Relaxed structures from a DFT study of Ti on Ta's site at the 1/2⟨111⟩ edge dislocation in Ta (Im-3m)

They can include metastable forms and reference structures, such as a clean host or a free molecule. Learned potentials proposed many of the starting structures, and made any amorphous part.

The defect in the dipole's cell (Ta413Ti), relaxed in PBEsol with the first 233 atoms held:
414
Lattice="32.7401 0 0 0.522 27.8847 -2.6796 0 0 8.0389" pbc="T T T"
Ta 11.855 17.828 -1.352
Ta 14.636 17.769 -1.359
Ta 6.124 22.392 -1.351
Ta 14.77 22.425 -1.352
Ta 9.01 22.459 -1.354
Ta 11.891 22.471 -1.352
Ta 6.016 26.922 -1.368
Ta 8.977 27.024 -1.365
Ta 6.289 17.736 -1.341
Ta 9.064 17.816 -1.35
Ta 17.841 26.846 -1.341
Ta 11.919 27.045 -1.347
Ta 14.866 26.98 -1.337
Ta 6.184 5.792 -0.051
Ta 9.29 5.956 -0.074
Ta 5.526 10.532 -0.064
Ta 8.22 10.731 -0.057
Ta 0.45 1.016 0.001
Ta 18.372 1.148 -0.014
Ta 3.452 1.175 -0.011
Ta 6.456 1.334 -0.024
Ta 15.372 1.312 -0.002
Ta 9.433 1.44 -0.022
Ta 12.394 1.43 0
Ta 24.4 5.441 -0.013
Ta 27.278 5.415 -0.011
Ta 30.16 5.448 -0.01
Ta 0.31 5.53 -0.017
Ta 21.514 5.519 -0.007
Ta 3.221 5.647 -0.031
Ta 18.609 5.633 0.006
Ta 15.654 5.775 0.022
Ta 2.827 10.346 -0.049
Ta 18.999 10.337 0.022
Ta 16.301 10.52 0.037
Ta 13.612 10.721 0.035
Ta 10.917 10.816 -0.008
Ta 5.425 15.317 -0.012
Ta 16.416 15.313 -0.011
Ta 8.166 15.443 -0.017
Ta 13.68 15.44 -0.005
Ta 10.923 15.487 -0.01
Ta 8.097 20.133 -0.005
Ta 13.757 20.134 -0.019
Ta 10.927 20.164 -0.012
Ta 5.075 24.625 -0.025
Ta 16.786 24.638 0.001
Ta 8.014 24.724 -0.022
Ta 13.852 24.733 -0.004
Ta 10.933 24.766 -0.014
Ta 12.561 5.95 0.053
Ta 7.46 8.271 1.176
Ta 10.058 8.4 1.231
Ta 26.304 3.124 1.326
Ta 29.222 3.143 1.336
Ta 23.382 3.18 1.318
Ta 32.152 3.226 1.341
Ta 20.44 3.291 1.316
Ta 2.375 3.358 1.334
Ta 17.459 3.445 1.331
Ta 5.379 3.523 1.317
Ta 14.437 3.62 1.349
Ta 8.407 3.675 1.308
Ta 11.422 3.705 1.332
Ta 26.337 7.727 1.329
Ta 29.168 7.74 1.324
Ta 23.509 7.775 1.338
Ta 31.992 7.807 1.313
Ta 2.052 7.918 1.29
Ta 4.8 8.064 1.252
Ta 4.556 12.866 1.307
Ta 7.261 13.045 1.297
Ta 10 13.134 1.318
Ta 15.557 17.735 1.316
Ta 7.211 17.77 1.335
Ta 9.994 17.827 1.328
Ta 12.784 17.816 1.326
Ta 7.087 22.419 1.327
Ta 15.732 22.398 1.326
Ta 9.971 22.469 1.326
Ta 12.85 22.462 1.329
Ta 4.022 26.824 1.318
Ta 15.854 26.941 1.343
Ta 7.006 26.964 1.311
Ta 9.959 27.041 1.319
Ta 12.899 27.032 1.338
Ta 20.7 7.869 1.353
Ta 17.931 8 1.388
Ta 15.235 8.176 1.435
Ta 15.479 12.982 1.357
Ta 12.756 13.113 1.352
Ta 12.629 8.385 1.503
Ta 4.202 5.692 2.644
Ta 7.202 5.856 2.614
Ta 10.363 5.958 2.646
Ta 3.728 10.404 2.624
Ta 6.424 10.602 2.617
Ta 9.121 10.777 2.63
Ta 1.449 1.067 2.677
Ta 19.371 1.094 2.661
Ta 4.454 1.229 2.664
Ta 16.371 1.258 2.674
Ta 7.45 1.376 2.654
Ta 13.385 1.398 2.68
Ta 10.42 1.453 2.664
Ta 25.359 5.426 2.667
Ta 28.238 5.42 2.67
Ta 22.477 5.488 2.669
Ta 31.122 5.47 2.668
Ta 1.277 5.566 2.659
Ta 19.581 5.592 2.681
Ta 16.645 5.724 2.694
Ta 13.601 5.907 2.734
Ta 19.905 10.285 2.695
Ta 17.199 10.456 2.713
Ta 14.51 10.66 2.716
Ta 11.815 10.803 2.696
Ta 6.336 15.366 2.664
Ta 14.595 15.405 2.675
Ta 9.084 15.467 2.664
Ta 11.843 15.481 2.672
Ta 6.216 20.083 2.682
Ta 9.04 20.15 2.671
Ta 14.699 20.112 2.657
Ta 11.871 20.161 2.666
Ta 6.058 24.664 2.655
Ta 8.988 24.746 2.66
Ta 14.828 24.707 2.678
Ta 11.906 24.763 2.67
Ta 8.321 8.349 3.827
Ta 5.696 8.124 3.917
Ta 27.276 3.122 4.009
Ta 21.424 3.248 3.995
Ta 24.357 3.154 4
Ta 30.196 3.165 4.017
Ta 0.395 3.265 4.02
Ta 3.371 3.411 4.008
Ta 18.457 3.39 4.005
Ta 6.389 3.582 3.99
Ta 15.448 3.561 4.022
Ta 9.412 3.696 3.997
Ta 12.428 3.689 4.02
Ta 27.281 7.724 4.008
Ta 0.189 7.84 3.988
Ta 21.633 7.833 4.026
Ta 24.45 7.754 4.015
Ta 30.111 7.757 4.001
Ta 2.975 7.963 3.957
Ta 10.906 8.393 4.021
Ta 5.456 12.93 3.983
Ta 16.379 12.921 4.033
Ta 8.17 13.087 3.979
Ta 10.92 13.139 4.009
Ta 13.668 13.081 4.038
Ta 8.136 17.797 4.011
Ta 10.925 17.831 4.008
Ta 13.711 17.797 4.004
Ta 8.049 22.442 4.005
Ta 13.809 22.446 4.009
Ta 10.931 22.473 4.006
Ta 5.021 26.875 3.994
Ta 16.845 26.896 4.022
Ta 7.993 26.998 3.992
Ta 10.939 27.048 4.005
Ta 13.882 27.01 4.021
Ta 18.849 7.953 4.055
Ta 16.126 8.109 4.093
Ta 13.497 8.335 4.184
Ta 20.37 1.039 5.337
Ta 17.372 1.202 5.349
Ta 5.456 1.284 5.339
Ta 8.444 1.413 5.335
Ta 26.318 5.417 5.347
Ta 29.198 5.43 5.35
Ta 23.439 5.462 5.347
Ta 32.085 5.498 5.346
Ta 2.246 5.605 5.333
Ta 5.189 5.74 5.317
Ta 8.249 5.922 5.276
Ta 1.921 10.292 5.318
Ta 4.627 10.466 5.299
Ta 7.32 10.672 5.3
Ta 10.018 10.806 5.327
Ta 7.25 15.409 5.342
Ta 10.004 15.482 5.346
Ta 12.814 20.15 5.343
Ta 15.638 20.085 5.333
Ta 9.983 20.16 5.349
Ta 7.038 24.697 5.336
Ta 9.961 24.76 5.342
Ta 2.45 1.121 5.352
Ta 11.407 1.449 5.353
Ta 14.378 1.357 5.36
Ta 20.549 5.554 5.356
Ta 17.63 5.677 5.368
Ta 14.644 5.837 5.394
Ta 11.507 5.959 5.377
Ta 18.097 10.394 5.388
Ta 15.404 10.589 5.397
Ta 12.712 10.77 5.39
Ta 15.508 15.362 5.352
Ta 12.762 15.465 5.354
Ta 7.156 20.11 5.358
Ta 15.805 24.675 5.359
Ta 12.879 24.753 5.352
Ta 9.189 8.391 6.52
Ta 3.892 8.011 6.624
Ta 6.586 8.191 6.572
Ta 25.331 3.135 6.682
Ta 28.249 3.129 6.692
Ta 22.405 3.211 6.675
Ta 31.172 3.193 6.699
Ta 1.382 3.31 6.697
Ta 19.451 3.338 6.679
Ta 4.373 3.466 6.682
Ta 16.456 3.501 6.696
Ta 7.401 3.637 6.664
Ta 10.419 3.708 6.684
Ta 13.432 3.663 6.708
Ta 25.393 7.737 6.691
Ta 28.225 7.728 6.686
Ta 22.569 7.802 6.701
Ta 31.052 7.78 6.677
Ta 1.123 7.877 6.66
Ta 19.771 7.909 6.722
Ta 17.279 12.858 6.708
Ta 6.357 12.991 6.659
Ta 14.575 13.037 6.719
Ta 9.083 13.117 6.666
Ta 11.839 13.132 6.7
Ta 17.023 8.051 6.76
Ta 14.357 8.252 6.83
Ta 11.758 8.401 6.805
Ta 25.495 17.116 -1.396
Ta 22.809 17.299 -1.399
Ta 20.115 17.493 -1.39
Ta 17.394 17.651 -1.372
Ta 26.746 21.903 -1.372
Ta 23.573 22.052 -1.395
Ta 20.582 22.207 -1.369
Ta 17.662 22.33 -1.358
Ta 26.805 26.434 -1.357
Ta 23.837 26.526 -1.364
Ta 20.84 26.682 -1.353
Ta 3.021 26.77 -1.357
Ta 28.179 17.085 -1.325
Ta 30.873 17.23 -1.3
Ta 0.827 17.432 -1.304
Ta 3.539 17.602 -1.323
Ta 29.97 21.973 -1.288
Ta 33.018 22.151 -1.325
Ta 3.22 22.282 -1.339
Ta 29.765 26.474 -1.338
Ta 32.754 26.607 -1.344
Ta 24.767 19.566 -0.191
Ta 22.121 19.781 -0.09
Ta 19.374 19.932 -0.057
Ta 27.271 0.839 -0.01
Ta 24.329 0.875 -0.026
Ta 30.216 0.891 0.004
Ta 21.366 0.99 -0.026
Ta 24.495 10.091 -0.008
Ta 27.282 10.056 -0.012
Ta 30.071 10.094 -0.016
Ta 21.73 10.192 0.004
Ta 32.837 10.197 -0.029
Ta 27.287 14.744 -0.013
Ta 24.54 14.806 -0.042
Ta 30.034 14.804 0.017
Ta 21.829 14.968 -0.036
Ta 32.746 14.966 0.011
Ta 19.129 15.149 -0.025
Ta 2.708 15.15 0
Ti 27.296 19.463 -0.02
Ta 2.475 19.927 0.035
Ta 5.274 20.05 0.007
Ta 16.578 20.052 -0.03
Ta 25.787 24.186 -0.03
Ta 28.796 24.181 0.006
Ta 22.766 24.324 -0.025
Ta 31.82 24.309 0.003
Ta 2.099 24.479 -0.014
Ta 19.754 24.494 -0.008
Ta 32.467 19.774 0.07
Ta 29.822 19.559 0.171
Ta 26.363 12.405 1.323
Ta 29.123 12.421 1.332
Ta 23.61 12.483 1.321
Ta 31.871 12.527 1.331
Ta 20.884 12.628 1.331
Ta 1.853 12.688 1.319
Ta 18.18 12.799 1.345
Ta 26.398 17.087 1.295
Ta 23.708 17.235 1.277
Ta 21.017 17.435 1.283
Ta 18.306 17.603 1.3
Ta 4.452 17.65 1.349
Ta 27.82 21.903 1.345
Ta 24.607 21.982 1.268
Ta 1.266 22.197 1.348
Ta 21.569 22.161 1.305
Ta 4.19 22.322 1.335
Ta 18.632 22.29 1.316
Ta 27.789 26.431 1.332
Ta 24.828 26.485 1.315
Ta 30.758 26.512 1.342
Ta 21.841 26.627 1.322
Ta 1.017 26.661 1.331
Ta 18.84 26.791 1.335
Ta 29.084 17.113 1.368
Ta 31.773 17.294 1.377
Ta 1.73 17.491 1.369
Ta 31.006 22.041 1.376
Ta 25.585 19.506 2.49
Ta 1.011 10.242 2.645
Ta 25.45 14.772 2.644
Ta 22.729 14.906 2.639
Ta 22.984 19.714 2.568
Ta 20.283 19.887 2.611
Ta 17.512 20.016 2.643
Ta 23.775 24.267 2.65
Ta 28.251 0.846 2.676
Ta 22.358 0.944 2.652
Ta 25.311 0.853 2.658
Ta 31.203 0.926 2.684
Ta 25.422 10.071 2.669
Ta 28.213 10.06 2.667
Ta 30.997 10.121 2.66
Ta 22.648 10.152 2.679
Ta 28.204 14.75 2.679
Ta 30.943 14.848 2.699
Ta 0.908 15.029 2.687
Ta 20.029 15.09 2.651
Ta 3.612 15.207 2.676
Ta 17.324 15.261 2.665
Ta 0.655 19.829 2.734
Ta 3.41 19.971 2.701
Ta 26.788 24.17 2.662
Ta 29.802 24.214 2.688
Ta 20.753 24.441 2.667
Ta 32.832 24.368 2.676
Ta 3.096 24.532 2.66
Ta 17.772 24.593 2.68
Ta 28.141 19.482 2.766
Ta 30.733 19.622 2.807
Ta 24.526 12.447 3.999
Ta 27.283 12.399 4.006
Ta 30.041 12.447 4.013
Ta 21.789 12.575 4.006
Ta 32.781 12.577 4.007
Ta 2.755 12.746 3.994
Ta 19.079 12.741 4.021
Ta 27.289 17.064 4.004
Ta 24.6 17.167 3.957
Ta 21.911 17.367 3.962
Ta 2.634 17.548 4.043
Ta 19.212 17.55 3.975
Ta 5.367 17.696 4.023
Ta 16.478 17.696 3.992
Ta 25.645 21.936 3.956
Ta 22.558 22.112 3.979
Ta 32.026 22.102 4.04
Ta 2.247 22.242 4.023
Ta 19.603 22.251 3.993
Ta 5.157 22.359 4.011
Ta 16.697 22.366 4.004
Ta 28.776 26.447 4.019
Ta 25.818 26.454 3.996
Ta 22.84 26.574 3.997
Ta 31.755 26.557 4.02
Ta 2.019 26.716 4.007
Ta 19.839 26.736 4.011
Ta 29.979 17.163 4.058
Ta 32.672 17.363 4.057
Ta 28.931 21.933 4.059
Ta 26.45 19.481 5.236
Ta 23.858 19.631 5.215
Ta 26.292 0.841 5.343
Ta 23.345 0.906 5.331
Ta 26.352 10.059 5.347
Ta 29.143 10.073 5.346
Ta 31.919 10.156 5.336
Ta 26.369 14.751 5.334
Ta 23.632 14.85 5.316
Ta 20.928 15.029 5.328
Ta 18.227 15.205 5.339
Ta 21.193 19.836 5.283
Ta 18.44 19.976 5.316
Ta 24.781 24.223 5.328
Ta 21.756 24.384 5.342
Ta 4.088 24.58 5.337
Ta 29.233 0.864 5.36
Ta 32.195 0.968 5.363
Ta 23.57 10.118 5.355
Ta 20.815 10.237 5.369
Ta 29.124 14.77 5.369
Ta 31.847 14.904 5.376
Ta 1.807 15.091 5.363
Ta 4.516 15.264 5.352
Ta 1.565 19.882 5.406
Ta 4.34 20.012 5.373
Ta 27.794 24.168 5.353
Ta 30.81 24.255 5.367
Ta 1.097 24.425 5.351
Ta 18.76 24.547 5.357
Ta 29.004 19.503 5.521
Ta 31.605 19.706 5.453
Ta 25.443 12.421 6.68
Ta 28.203 12.405 6.689
Ta 22.697 12.526 6.683
Ta 30.957 12.483 6.692
Ta 0.948 12.631 6.683
Ta 19.98 12.684 6.695
Ta 3.655 12.806 6.67

The defect in the dipole's cell (Ta413Ti), relaxed in PBEsol with the first 232 atoms held:
414
Lattice="32.7401 0 0 0.522 27.8847 -2.6796 0 0 8.0389" pbc="T T T"
Ta 11.855 17.828 -1.352
Ta 14.636 17.769 -1.359
Ta 14.77 22.425 -1.352
Ta 9.01 22.459 -1.354
Ta 11.891 22.471 -1.352
Ta 6.016 26.922 -1.368
Ta 8.977 27.024 -1.365
Ta 9.064 17.816 -1.35
Ta 17.841 26.846 -1.341
Ta 11.919 27.045 -1.347
Ta 14.866 26.98 -1.337
Ta 6.184 5.792 -0.051
Ta 9.29 5.956 -0.074
Ta 5.526 10.532 -0.064
Ta 8.22 10.731 -0.057
Ta 18.372 1.148 -0.014
Ta 3.452 1.175 -0.011
Ta 6.456 1.334 -0.024
Ta 15.372 1.312 -0.002
Ta 9.433 1.44 -0.022
Ta 12.394 1.43 0
Ta 24.4 5.441 -0.013
Ta 27.278 5.415 -0.011
Ta 30.16 5.448 -0.01
Ta 0.31 5.53 -0.017
Ta 21.514 5.519 -0.007
Ta 3.221 5.647 -0.031
Ta 18.609 5.633 0.006
Ta 15.654 5.775 0.022
Ta 2.827 10.346 -0.049
Ta 18.999 10.337 0.022
Ta 16.301 10.52 0.037
Ta 13.612 10.721 0.035
Ta 10.917 10.816 -0.008
Ta 16.416 15.313 -0.011
Ta 8.166 15.443 -0.017
Ta 13.68 15.44 -0.005
Ta 10.923 15.487 -0.01
Ta 8.097 20.133 -0.005
Ta 13.757 20.134 -0.019
Ta 16.574 20.053 -0.031
Ta 10.927 20.164 -0.012
Ta 16.786 24.638 0.001
Ta 8.014 24.724 -0.022
Ta 13.852 24.733 -0.004
Ta 10.933 24.766 -0.014
Ta 12.561 5.95 0.053
Ta 7.46 8.271 1.176
Ta 10.058 8.4 1.231
Ta 26.304 3.124 1.326
Ta 29.222 3.143 1.336
Ta 23.382 3.18 1.318
Ta 32.152 3.226 1.341
Ta 20.44 3.291 1.316
Ta 2.375 3.358 1.334
Ta 17.459 3.445 1.331
Ta 5.379 3.523 1.317
Ta 14.437 3.62 1.349
Ta 8.407 3.675 1.308
Ta 11.422 3.705 1.332
Ta 26.337 7.727 1.329
Ta 29.168 7.74 1.324
Ta 23.509 7.775 1.338
Ta 31.992 7.807 1.313
Ta 2.052 7.918 1.29
Ta 4.8 8.064 1.252
Ta 18.179 12.797 1.345
Ta 7.261 13.045 1.297
Ta 10 13.134 1.318
Ta 15.557 17.735 1.316
Ta 7.211 17.77 1.335
Ta 9.994 17.827 1.328
Ta 12.784 17.816 1.326
Ta 7.087 22.419 1.327
Ta 15.732 22.398 1.326
Ta 9.971 22.469 1.326
Ta 12.85 22.462 1.329
Ta 18.84 26.792 1.334
Ta 15.854 26.941 1.343
Ta 7.006 26.964 1.311
Ta 9.959 27.041 1.319
Ta 12.899 27.032 1.338
Ta 20.7 7.869 1.353
Ta 17.931 8 1.388
Ta 15.235 8.176 1.435
Ta 15.479 12.982 1.357
Ta 12.756 13.113 1.352
Ta 12.629 8.385 1.503
Ta 4.202 5.692 2.644
Ta 7.202 5.856 2.614
Ta 10.363 5.958 2.646
Ta 3.728 10.404 2.624
Ta 6.424 10.602 2.617
Ta 9.121 10.777 2.63
Ta 1.449 1.067 2.677
Ta 19.371 1.094 2.661
Ta 4.454 1.229 2.664
Ta 16.371 1.258 2.674
Ta 7.45 1.376 2.654
Ta 13.385 1.398 2.68
Ta 10.42 1.453 2.664
Ta 25.359 5.426 2.667
Ta 28.238 5.42 2.67
Ta 22.477 5.488 2.669
Ta 31.122 5.47 2.668
Ta 1.277 5.566 2.659
Ta 19.581 5.592 2.681
Ta 16.645 5.724 2.694
Ta 13.601 5.907 2.734
Ta 19.905 10.285 2.695
Ta 17.199 10.456 2.713
Ta 14.51 10.66 2.716
Ta 11.815 10.803 2.696
Ta 17.322 15.259 2.665
Ta 6.336 15.366 2.664
Ta 14.595 15.405 2.675
Ta 9.084 15.467 2.664
Ta 11.843 15.481 2.672
Ta 9.04 20.15 2.671
Ta 14.699 20.112 2.657
Ta 11.871 20.161 2.666
Ta 17.771 24.595 2.679
Ta 6.058 24.664 2.655
Ta 8.988 24.746 2.66
Ta 14.828 24.707 2.678
Ta 11.906 24.763 2.67
Ta 8.321 8.349 3.827
Ta 5.696 8.124 3.917
Ta 27.276 3.122 4.009
Ta 21.424 3.248 3.995
Ta 24.357 3.154 4
Ta 30.196 3.165 4.017
Ta 0.395 3.265 4.02
Ta 3.371 3.411 4.008
Ta 18.457 3.39 4.005
Ta 6.389 3.582 3.99
Ta 15.448 3.561 4.022
Ta 9.412 3.696 3.997
Ta 12.428 3.689 4.02
Ta 27.281 7.724 4.008
Ta 0.189 7.84 3.988
Ta 21.633 7.833 4.026
Ta 24.45 7.754 4.015
Ta 30.111 7.757 4.001
Ta 2.975 7.963 3.957
Ta 10.906 8.393 4.021
Ta 5.456 12.93 3.983
Ta 16.379 12.921 4.033
Ta 8.17 13.087 3.979
Ta 10.92 13.139 4.009
Ta 13.668 13.081 4.038
Ta 16.476 17.695 3.991
Ta 8.136 17.797 4.011
Ta 10.925 17.831 4.008
Ta 13.711 17.797 4.004
Ta 8.049 22.442 4.005
Ta 13.809 22.446 4.009
Ta 16.695 22.367 4.003
Ta 10.931 22.473 4.006
Ta 5.021 26.875 3.994
Ta 16.845 26.896 4.022
Ta 7.993 26.998 3.992
Ta 10.939 27.048 4.005
Ta 13.882 27.01 4.021
Ta 18.849 7.953 4.055
Ta 16.126 8.109 4.093
Ta 13.497 8.335 4.184
Ta 20.37 1.039 5.337
Ta 17.372 1.202 5.349
Ta 5.456 1.284 5.339
Ta 8.444 1.413 5.335
Ta 26.318 5.417 5.347
Ta 29.198 5.43 5.35
Ta 23.439 5.462 5.347
Ta 32.085 5.498 5.346
Ta 2.246 5.605 5.333
Ta 5.189 5.74 5.317
Ta 8.249 5.922 5.276
Ta 4.627 10.466 5.299
Ta 7.32 10.672 5.3
Ta 10.018 10.806 5.327
Ta 7.25 15.409 5.342
Ta 10.004 15.482 5.346
Ta 12.814 20.15 5.343
Ta 15.638 20.085 5.333
Ta 9.983 20.16 5.349
Ta 7.038 24.697 5.336
Ta 9.961 24.76 5.342
Ta 2.45 1.121 5.352
Ta 11.407 1.449 5.353
Ta 14.378 1.357 5.36
Ta 20.549 5.554 5.356
Ta 17.63 5.677 5.368
Ta 14.644 5.837 5.394
Ta 11.507 5.959 5.377
Ta 20.815 10.236 5.369
Ta 18.097 10.394 5.388
Ta 15.404 10.589 5.397
Ta 12.712 10.77 5.39
Ta 15.508 15.362 5.352
Ta 12.762 15.465 5.354
Ta 7.156 20.11 5.358
Ta 15.805 24.675 5.359
Ta 12.879 24.753 5.352
Ta 9.189 8.391 6.52
Ta 3.892 8.011 6.624
Ta 6.586 8.191 6.572
Ta 25.331 3.135 6.682
Ta 28.249 3.129 6.692
Ta 22.405 3.211 6.675
Ta 31.172 3.193 6.699
Ta 1.382 3.31 6.697
Ta 19.451 3.338 6.679
Ta 4.373 3.466 6.682
Ta 16.456 3.501 6.696
Ta 7.401 3.637 6.664
Ta 10.419 3.708 6.684
Ta 13.432 3.663 6.708
Ta 25.393 7.737 6.691
Ta 28.225 7.728 6.686
Ta 22.569 7.802 6.701
Ta 31.052 7.78 6.677
Ta 1.123 7.877 6.66
Ta 19.771 7.909 6.722
Ta 17.279 12.858 6.708
Ta 6.357 12.991 6.659
Ta 14.575 13.037 6.719
Ta 9.083 13.117 6.666
Ta 11.839 13.132 6.7
Ta 17.023 8.051 6.76
Ta 14.357 8.252 6.83
Ta 11.758 8.401 6.805
Ta 25.5 17.116 -1.399
Ta 22.807 17.3 -1.401
Ta 20.113 17.493 -1.392
Ta 17.394 17.651 -1.373
Ta 26.698 21.924 -1.375
Ta 23.565 22.051 -1.393
Ta 20.581 22.207 -1.37
Ta 17.662 22.331 -1.359
Ta 6.122 22.39 -1.351
Ta 26.806 26.435 -1.358
Ta 23.834 26.529 -1.364
Ta 20.838 26.683 -1.353
Ta 3.021 26.769 -1.357
Ta 28.186 17.077 -1.326
Ta 30.877 17.224 -1.299
Ta 0.831 17.428 -1.305
Ta 3.54 17.601 -1.324
Ta 6.286 17.736 -1.341
Ta 29.967 21.972 -1.292
Ta 33.019 22.152 -1.326
Ta 3.221 22.284 -1.34
Ta 29.766 26.474 -1.339
Ta 32.754 26.607 -1.343
Ta 24.716 19.548 -0.184
Ta 22.09 19.777 -0.089
Ta 19.362 19.931 -0.055
Ta 27.272 0.839 -0.01
Ta 24.33 0.876 -0.026
Ta 30.217 0.891 0.003
Ta 0.45 1.015 0.001
Ta 21.366 0.989 -0.026
Ta 24.495 10.09 -0.008
Ta 27.282 10.056 -0.012
Ta 30.071 10.094 -0.015
Ta 21.73 10.192 0.004
Ta 32.837 10.197 -0.028
Ta 27.288 14.744 -0.014
Ta 24.539 14.806 -0.043
Ta 30.036 14.804 0.019
Ta 21.828 14.967 -0.036
Ta 32.747 14.965 0.013
Ta 2.708 15.15 0
Ta 19.127 15.147 -0.025
Ta 5.423 15.318 -0.012
Ta 27.3 19.491 -0.014
Ta 2.484 19.929 0.035
Ta 5.274 20.049 0.007
Ta 25.785 24.197 -0.025
Ta 28.798 24.182 0.001
Ta 22.763 24.324 -0.024
Ta 31.82 24.309 0.003
Ta 2.097 24.48 -0.014
Ta 19.753 24.495 -0.008
Ta 5.074 24.624 -0.025
Ta 32.498 19.771 0.072
Ta 29.874 19.552 0.171
Ta 26.363 12.405 1.323
Ta 29.122 12.422 1.333
Ta 23.61 12.483 1.321
Ta 31.87 12.527 1.331
Ta 20.883 12.628 1.331
Ta 1.852 12.688 1.319
Ta 4.555 12.868 1.308
Ta 26.391 17.081 1.298
Ta 23.702 17.229 1.281
Ta 21.012 17.431 1.284
Ta 18.304 17.601 1.302
Ta 24.617 21.981 1.263
Ta 1.263 22.198 1.35
Ta 21.568 22.16 1.306
Ta 4.189 22.321 1.336
Ta 18.63 22.291 1.317
Ta 27.792 26.431 1.331
Ta 24.829 26.486 1.316
Ta 30.759 26.512 1.342
Ta 21.841 26.626 1.322
Ta 1.016 26.661 1.332
Ta 4.022 26.823 1.319
Ta 29.076 17.123 1.376
Ta 31.769 17.299 1.383
Ta 1.726 17.493 1.371
Ta 4.45 17.651 1.35
Ta 27.87 21.906 1.355
Ta 31.006 22.036 1.378
Ta 25.633 19.508 2.484
Ta 1.011 10.243 2.645
Ta 25.451 14.772 2.645
Ta 22.73 14.907 2.639
Ta 23.013 19.715 2.568
Ta 20.293 19.885 2.609
Ta 17.512 20.016 2.643
Ta 23.776 24.265 2.647
Ta 28.252 0.847 2.676
Ta 22.358 0.945 2.652
Ta 25.312 0.854 2.657
Ta 31.204 0.925 2.685
Ta 25.422 10.071 2.669
Ta 28.213 10.061 2.667
Ta 30.996 10.121 2.661
Ta 22.649 10.152 2.679
Ta 28.205 14.751 2.679
Ta 30.941 14.85 2.7
Ta 0.905 15.03 2.687
Ta 20.029 15.09 2.651
Ta 3.61 15.208 2.676
Ta 0.632 19.832 2.737
Ta 3.402 19.972 2.703
Ta 6.212 20.082 2.682
Ta 26.791 24.171 2.657
Ta 29.799 24.206 2.692
Ta 20.753 24.44 2.666
Ta 32.83 24.368 2.678
Ta 3.095 24.531 2.661
Ti 28.14 19.469 2.779
Ta 30.691 19.637 2.823
Ta 25.644 21.935 3.947
Ta 24.525 12.447 4
Ta 27.283 12.4 4.006
Ta 30.041 12.448 4.014
Ta 21.789 12.575 4.006
Ta 32.781 12.577 4.007
Ta 2.755 12.747 3.994
Ta 19.08 12.741 4.021
Ta 27.295 17.071 4.001
Ta 24.605 17.172 3.957
Ta 21.915 17.371 3.959
Ta 2.633 17.548 4.042
Ta 19.213 17.551 3.973
Ta 5.367 17.695 4.023
Ta 22.558 22.111 3.977
Ta 32.022 22.102 4.043
Ta 2.248 22.242 4.024
Ta 19.603 22.249 3.991
Ta 5.157 22.358 4.011
Ta 28.776 26.445 4.018
Ta 25.819 26.454 3.996
Ta 22.841 26.574 3.997
Ta 31.753 26.554 4.02
Ta 2.018 26.715 4.007
Ta 19.839 26.736 4.01
Ta 29.982 17.166 4.057
Ta 32.67 17.364 4.058
Ta 28.898 21.911 4.064
Ta 26.459 19.483 5.22
Ta 23.864 19.639 5.21
Ta 26.292 0.841 5.343
Ta 23.345 0.906 5.332
Ta 26.351 10.06 5.347
Ta 29.143 10.073 5.346
Ta 31.918 10.156 5.336
Ta 1.92 10.293 5.318
Ta 26.366 14.751 5.335
Ta 23.632 14.851 5.316
Ta 20.929 15.03 5.327
Ta 18.227 15.205 5.339
Ta 21.192 19.836 5.278
Ta 18.441 19.976 5.313
Ta 24.78 24.223 5.328
Ta 27.79 24.169 5.348
Ta 21.756 24.385 5.341
Ta 4.088 24.58 5.337
Ta 29.233 0.864 5.36
Ta 32.194 0.967 5.363
Ta 23.57 10.118 5.355
Ta 29.121 14.772 5.371
Ta 31.846 14.903 5.377
Ta 1.807 15.09 5.363
Ta 4.516 15.264 5.351
Ta 1.565 19.881 5.403
Ta 4.341 20.012 5.371
Ta 30.809 24.253 5.369
Ta 1.097 24.424 5.351
Ta 18.76 24.546 5.356
Ta 29.01 19.495 5.518
Ta 31.608 19.702 5.452
Ta 25.443 12.42 6.68
Ta 28.203 12.405 6.689
Ta 22.698 12.526 6.682
Ta 30.956 12.483 6.693
Ta 0.948 12.631 6.683
Ta 19.98 12.683 6.695
Ta 3.655 12.806 6.67
